Relaxed surfaces of N2ZrTi5 (P3m1)

Miller indices refer to the conventional cell with roughly a = 3.0 Å, c = 14.5 Å. A slab's termination, or an adsorbate's site, needn't be the most stable one. Unless it was free, the lattice is the bulk crystal's, which may come from another functional.

A (0001) slab (2 N, 5 Ti and 1 Zr atoms), relaxed in r2SCAN with the first 3 atoms held:
8
Lattice="3.0241 0 0 -1.512 2.6189 0 0 0 27.0456" pbc="T T F"
N 0 0 11.043
Ti 1.512 0.873 12.223
Ti 0 1.746 14.595
Ti 1.512 0.873 7.555
Ti 0 1.746 9.843
Ti 1.512 0.873 17.033
N 0 0 18.123
Zr 0 1.746 19.537

A (0001) slab with CO added as an adsorbate (1 C, 6 N, 1 O, 15 Ti and 3 Zr atoms), relaxed in r2SCAN with the first 18 atoms held:
26
Lattice="0 5.2378 0 -4.5361 2.6189 0 0 0 27.0456" pbc="T T F"
Zr -3.024 1.746 6.258
Zr 0 1.746 6.258
Zr -1.512 4.365 6.258
N 0 0 7.672
N -1.512 2.619 7.672
N -3.024 5.238 7.672
Ti -1.512 0.873 8.763
Ti -3.024 3.492 8.763
Ti 0 3.492 8.763
Ti -3.024 1.746 11.201
Ti 0 1.746 11.201
Ti -1.512 4.365 11.201
Ti -1.512 0.873 13.572
Ti -3.024 3.492 13.572
Ti 0 3.492 13.572
N 0 0 14.753
N -1.512 2.619 14.753
N -3.024 5.238 14.753
Ti -4.532 4.363 15.904
Ti -1.516 4.363 15.904
Ti -3.024 1.762 15.989
Ti -0.156 3.353 18.186
Ti -1.356 5.972 18.186
Ti -3.024 3.579 18.467
C -3.024 6.901 18.989
O -3.024 5.541 19.344
